Relaxed structures from a DFT study of one HF molecule in organosilicate glass (SiCOH) with one methyl group to three Si (modelled as Si30C10O55H30)

They can include metastable forms, forms that only their symmetry keeps from distorting, and reference structures, such as a clean host or a free molecule. Many lattices were held, and may come from another functional. Learned potentials proposed many of the starting structures, and made any amorphous part.

A cell of the film with one added HF (10 C, 1 F, 31 H, 55 O and 30 Si atoms), relaxed in r2SCAN+rVV10:
127
Lattice="11.9281 0.253 0.5191 0.2599 12.0237 -0.0703 0.5195 -0.0606 11.5323" pbc="T T T"
H 0.213 8.73 0.319
Si 4.657 11.098 0.406
O 6.182 11.644 0.383
C 0.618 9.733 0.489
O 1.01 1.03 0.621
H 11.827 10.716 0.62
O 3.447 0.183 1.127
Si 9.04 5.811 1.237
O 5.131 7.189 1.216
O 8.566 7.355 1.165
O 4.307 2.986 1.316
H 6.869 4.694 1.335
O 4.566 9.743 1.267
O 11.955 3.703 1.383
Si 11.932 5.306 1.636
Si 8.155 8.846 1.592
Si 2.043 0.615 1.79
H 8.147 3.679 2.015
C 7.769 4.705 1.956
O 10.438 5.74 2.078
Si 5.212 8.527 2.116
O 1.061 5.465 2.238
H 10.025 0.571 2.327
Si 0.954 9.978 2.283
O 6.77 8.83 2.438
O 9.313 9.534 2.456
O 1.674 11.427 2.57
O 2.361 1.879 2.745
Si 3.664 2.864 2.802
O 1.923 8.808 2.819
H 8.384 0.505 2.954
H 7.483 5.026 2.963
C 9.429 0.284 3.195
H 6.089 11.43 3.235
O 3.187 4.313 3.296
O 4.408 8.283 3.48
Si 1.871 5.215 3.634
Si 9.938 10.545 3.563
O 11.523 10.206 3.691
H 4.4 11.239 3.745
O 4.776 2.274 3.791
H 9.727 0.915 4.041
Si 2.853 8.183 3.995
C 5.409 11.491 4.092
O 2.437 6.63 4.164
H 0.54 3.34 4.398
H 7.57 1.661 4.701
C 0.797 4.317 4.824
H 5.716 10.726 4.815
Si 5.195 1.152 4.908
O 9.244 10.214 4.985
H 5.36 6.473 5.099
H 6.172 4.919 5.349
H 4.407 5.005 5.34
H 2.809 10.191 5.388
C 6.863 1.626 5.535
H 11.8 5.116 5.545
H 0.369 0.456 5.603
C 2.762 9.111 5.57
C 5.313 5.529 5.651
H 1.308 4.154 5.778
H 6.857 2.619 5.992
O 4.065 1.207 6.11
H 1.863 8.886 6.148
H 3.624 8.842 6.187
H 7.253 0.92 6.276
H 11.621 8.749 6.252
Si 9.576 10.059 6.559
C 0.424 0.506 6.697
F 1.088 6.548 6.708
H 10.247 7.718 6.674
C 10.732 8.678 6.885
H 0.911 1.444 6.971
H 1.319 11.706 6.971
O 10.128 11.458 7.154
O 8.137 9.769 7.252
Si 5.366 5.795 7.453
Si 3.916 1.31 7.7
O 9.817 2.014 7.709
H 12.297 6.716 7.834
Si 10.678 0.631 7.938
O 6.836 6.397 7.864
H 11.053 8.676 7.933
O 4.21 6.828 7.969
O 5.768 10.463 8.048
O 2.805 2.433 8.072
O 5.179 4.384 8.271
O 3.659 11.93 8.274
O 5.34 1.751 8.359
O 7.551 3.254 8.351
Si 7.226 9.972 8.538
Si 9.097 3.017 8.747
O 3.464 9.288 8.69
O 9.895 4.426 8.751
Si 6.028 3.133 8.86
Si 4.375 10.611 8.866
O 1.946 4.671 9.096
Si 3.504 7.725 9.112
Si 7.416 7.019 9.238
O 9.021 6.841 9.304
O 7.037 8.578 9.334
Si 2.288 3.132 9.424
O 1.973 7.27 9.376
O 11.609 6.307 9.466
O 10.709 0.385 9.569
O 7.869 11.028 9.588
Si 10.102 5.71 9.708
Si 1.14 5.934 9.698
O 0.948 2.397 9.966
O 9.128 2.37 10.234
O 4.684 10.77 10.434
O 5.978 3.162 10.484
O 6.694 6.285 10.495
O 4.351 7.573 10.49
O 3.365 2.988 10.627
Si 9.967 1.113 10.817
O 9.931 5.275 11.246
Si 8.066 11.085 11.197
O 0.919 5.767 11.278
Si 5.302 6.547 11.3
Si 4.685 3.549 11.383
H 2.056 9.76 11.428
O 4.527 5.151 11.478
O 9.244 12.127 11.526
O 8.458 9.622 11.752
O 10.999 1.642 11.938
Si 12.465 2.303 12.019

A cell of the film with one added HF (10 C, 1 F, 31 H, 55 O and 30 Si atoms), relaxed in r2SCAN+rVV10:
127
Lattice="11.9281 0.253 0.5191 0.2599 12.0237 -0.0703 0.5195 -0.0606 11.5323" pbc="T T T"
H 0.228 8.73 0.308
Si 4.71 11.124 0.405
O 6.236 11.667 0.392
O 10.531 1.763 0.46
C 0.625 9.737 0.475
O 1.075 1.07 0.609
H 11.817 10.713 0.624
O 0.124 3.502 0.875
O 3.498 0.209 1.124
O 8.607 7.362 1.129
Si 9.098 5.823 1.246
O 5.109 7.213 1.225
O 4.294 3.025 1.333
O 4.617 9.772 1.267
H 6.899 4.808 1.617
Si 12.034 5.365 1.617
Si 8.215 8.844 1.609
Si 2.089 0.633 1.786
O 10.536 5.816 2.013
H 8.21 3.703 2.061
C 7.883 4.748 2.092
Si 5.25 8.551 2.117
H 10.06 0.525 2.337
O 1.121 5.526 2.262
Si 0.995 9.98 2.262
O 6.813 8.819 2.425
O 9.36 9.478 2.53
O 1.709 11.432 2.539
O 2.394 1.877 2.771
Si 3.676 2.887 2.828
O 1.988 8.816 2.774
H 8.424 0.46 2.98
H 7.774 5.039 3.143
C 9.472 0.246 3.213
H 6.149 11.464 3.233
O 3.185 4.321 3.356
O 4.464 8.335 3.498
Si 9.997 10.515 3.608
Si 1.904 5.279 3.671
O 11.589 10.19 3.705
H 4.456 11.282 3.726
O 4.813 2.31 3.796
H 9.775 0.891 4.046
Si 2.903 8.239 3.984
C 5.462 11.527 4.084
O 2.498 6.687 4.206
H 0.481 3.524 4.616
H 7.622 1.692 4.697
H 5.758 10.759 4.808
Si 5.247 1.186 4.905
C 0.815 4.518 4.937
H 5.47 6.502 5.103
O 9.341 10.217 5.053
H 4.586 4.981 5.287
H 2.898 10.277 5.33
H 6.357 4.997 5.378
C 6.914 1.662 5.53
C 2.766 9.208 5.533
H 0.4 0.491 5.633
H 11.852 5.38 5.636
C 5.449 5.55 5.642
H 1.353 4.402 5.885
H 6.912 2.659 5.981
O 4.116 1.23 6.108
H 1.813 9.072 6.051
F 9.395 5.268 6.176
H 11.695 8.678 6.21
H 3.564 8.901 6.214
H 7.302 0.958 6.274
H 10.308 7.659 6.608
Si 9.692 10.011 6.619
C 0.468 0.59 6.722
H 0.896 1.569 6.948
C 10.825 8.589 6.868
H 1.422 11.85 7.016
H 9.613 5.021 7.063
O 10.263 11.394 7.244
O 8.253 9.734 7.323
Si 5.431 5.814 7.445
Si 3.956 1.318 7.697
O 9.824 1.983 7.747
O 6.871 6.438 7.906
O 4.247 6.838 7.922
H 11.175 8.509 7.902
Si 10.741 0.632 7.99
O 2.83 2.423 8.073
O 5.864 10.479 8.062
O 5.223 4.407 8.27
O 3.726 11.924 8.254
O 5.368 1.769 8.374
O 7.577 3.247 8.384
Si 7.313 9.981 8.58
O 9.889 4.451 8.712
O 3.543 9.3 8.666
Si 9.118 3.005 8.772
Si 6.048 3.15 8.878
Si 4.457 10.62 8.859
O 1.982 4.687 9.034
Si 3.544 7.733 9.072
O 9.049 6.846 9.344
Si 7.448 7.042 9.285
O 1.998 7.284 9.264
Si 2.312 3.154 9.407
O 7.088 8.606 9.403
O 11.62 6.285 9.533
O 10.784 0.43 9.627
O 7.951 11.052 9.619
Si 10.125 5.71 9.74
Si 1.18 5.95 9.657
O 0.965 2.443 9.967
O 9.195 2.418 10.274
O 4.742 10.789 10.431
O 5.989 3.184 10.502
O 6.714 6.301 10.529
O 4.359 7.567 10.465
O 3.381 3.017 10.616
Si 10.032 1.161 10.866
Si 8.136 11.121 11.229
O 9.904 5.218 11.255
O 1.078 5.794 11.259
Si 5.307 6.563 11.306
Si 4.691 3.573 11.392
H 2.049 9.779 11.396
Si 0.596 2.102 11.515
O 4.529 5.172 11.485
O 9.034 0.159 11.634
O 8.553 9.673 11.799
